Relaxed structures: NaSbO3/AgNb0.75Sb0.25O3 on NdGaO3(001)

Each layer is strained to the substrate's lattice, and an alloy is one ordered cell. In a superlattice, the layers' middles were held while the interfaces relaxed.

Bulk AgNb0.75Sb0.25O3, strained in its (001) plane, started from a⁻a⁻c⁺ tilts (AgNb0.75Sb0.25O3), relaxed in r2SCAN:
{"group": "P-1", "cell": {"a": 5.47, "b": 5.47, "c": 7.918, "alpha": 90.04, "beta": 90.07, "gamma": 90.0}, "sites": [["Ag", "2i", 0.0089, 0.4972, 0.2488], ["Ag", "2i", 0.4878, 0.0013, 0.7506], ["Nb", "1a", 0, 0, 0], ["Nb", "1b", 0, 0, 0.5], ["Nb", "1e", 0.5, 0.5, 0], ["O", "2i", 0.0077, 0.9519, 0.7499], ["O", "2i", 0.2054, 0.2954, 0.9747], ["O", "2i", 0.2069, 0.295, 0.5277], ["O", "2i", 0.2945, 0.7935, 0.4746], ["O", "2i", 0.2953, 0.7954, 0.0235], ["O", "2i", 0.486, 0.448, 0.2508], ["Sb", "1h", 0.5, 0.5, 0.5]]}

Bulk AgNb0.75Sb0.25O3, strained in its (001) plane, started from a⁻a⁻c⁻ tilts (AgNb0.75Sb0.25O3), relaxed in r2SCAN:
{"group": "P-1", "cell": {"a": 5.47, "b": 5.47, "c": 7.92, "alpha": 90.02, "beta": 90.95, "gamma": 90.0}, "sites": [["Ag", "2i", 0, 0.5046, 0.7513], ["Ag", "2i", 0.4984, 0.002, 0.2494], ["Nb", "1a", 0, 0, 0], ["Nb", "1b", 0, 0, 0.5], ["Nb", "1e", 0.5, 0.5, 0], ["O", "2i", 0.0008, 0.9516, 0.7499], ["O", "2i", 0.2048, 0.2951, 0.9758], ["O", "2i", 0.2061, 0.705, 0.4735], ["O", "2i", 0.295, 0.2068, 0.5264], ["O", "2i", 0.2954, 0.7947, 0.0241], ["O", "2i", 0.4992, 0.447, 0.2508], ["Sb", "1h", 0.5, 0.5, 0.5]]}

A superlattice of the two layers (11 Ag, 13 Na, 8 Nb, 72 O and 16 Sb atoms), relaxed in r2SCAN:
120
Lattice="5.47 0 0 0 5.47 0 -0.0059 0.3625 46.6652" pbc="T T T"
Nb 0.011 0.027 0.025
Sb 2.736 2.753 0.024
O 3.867 1.151 0.261
O 4.318 3.882 0.262
O 0.308 0.042 1.989
Ag 2.706 0.028 1.984
O 2.339 2.773 1.99
Ag 5.452 2.765 1.985
O 4.309 1.649 3.734
O 3.872 4.38 3.732
Nb 0.001 0.06 3.964
Sb 2.729 2.797 3.959
O 1.593 1.21 4.2
O 1.143 3.937 4.196
O 5.192 0.094 5.939
O 3.034 2.83 5.933
Ag 5.455 2.822 5.945
Ag 2.76 0.097 5.952
O 1.121 1.745 7.728
O 1.612 4.478 7.727
Nb 5.468 0.132 7.919
Nb 2.733 2.867 7.919
O 3.854 1.255 8.11
O 4.345 3.989 8.109
O 0.262 0.169 9.9
Ag 2.707 0.165 9.888
Ag 0.008 2.908 9.894
O 2.442 2.904 9.905
O 4.336 1.808 11.669
O 3.853 4.537 11.668
Nb 5.467 0.198 11.878
Sb 2.732 2.933 11.878
O 1.61 1.329 12.088
O 1.128 4.057 12.087
Ag 2.756 0.231 13.868
O 5.201 0.226 13.857
O 3.021 2.961 13.851
Ag 5.455 2.957 13.862
O 1.119 1.876 15.645
O 1.606 4.611 15.632
Nb 5.466 0.265 15.837
Nb 2.728 3.003 15.835
O 3.857 1.397 16.038
O 4.336 4.129 16.029
O 0.277 0.286 17.821
Ag 2.709 0.303 17.805
Ag 0.002 3.049 17.813
O 2.415 3.055 17.817
O 4.308 1.922 19.539
O 3.858 4.673 19.58
Nb 0.004 0.339 19.795
Sb 2.734 3.073 19.783
O 1.585 1.499 20.023
O 1.185 4.253 20.045
Na 2.76 0.386 21.726
Ag 0.003 3.1 21.729
O 3.137 3.065 21.741
O 5.112 0.342 21.753
O 1.137 1.965 23.384
O 1.644 4.729 23.394
Sb 0.006 0.347 23.689
Sb 2.739 3.096 23.688
O 3.866 1.498 23.998
O 4.33 4.245 24.044
O 0.467 0.486 25.606
Na 5.434 2.897 25.608
O 2.262 3.208 25.605
Na 2.768 5.641 25.595
O 3.86 1.498 27.176
O 4.34 4.232 27.179
Sb 5.465 0.36 27.522
Sb 2.733 3.096 27.52
O 1.126 1.957 27.863
O 1.602 4.692 27.861
O 4.984 0.239 29.435
Na 2.689 0.558 29.434
O 3.212 2.974 29.435
Na 0.036 3.293 29.434
O 1.125 1.957 31.005
O 1.598 4.692 31.005
Sb 5.464 0.362 31.349
Sb 2.729 3.097 31.349
O 3.86 1.503 31.694
O 4.333 4.238 31.694
O 0.476 0.485 33.264
Na 5.423 2.901 33.264
O 2.247 3.22 33.264
Na 2.77 5.636 33.264
O 3.86 1.503 34.834
O 4.333 4.238 34.834
Sb 5.464 0.362 35.178
Sb 2.729 3.097 35.178
O 1.125 1.957 35.523
O 1.598 4.692 35.523
Na 2.688 0.559 37.093
O 3.211 2.975 37.093
Na 0.035 3.294 37.093
O 4.982 5.71 37.093
O 1.125 1.959 38.663
O 1.599 4.694 38.662
Sb 5.464 0.364 39.006
Sb 2.73 3.1 39.008
O 3.86 1.504 39.353
O 4.335 4.239 39.353
O 0.476 0.486 40.92
Na 5.425 2.905 40.927
O 2.251 3.225 40.923
Na 2.77 5.638 40.924
O 3.855 1.5 42.501
O 4.338 4.234 42.509
Sb -0.004 0.365 42.831
Sb 2.728 3.098 42.84
O 1.12 1.969 43.175
O 1.604 4.701 43.183
Na 2.716 0.536 44.769
O 3.186 2.991 44.758
Na 0.027 3.281 44.768
O 5.071 5.764 44.755
O 1.169 1.931 46.393
O 1.56 4.656 46.385
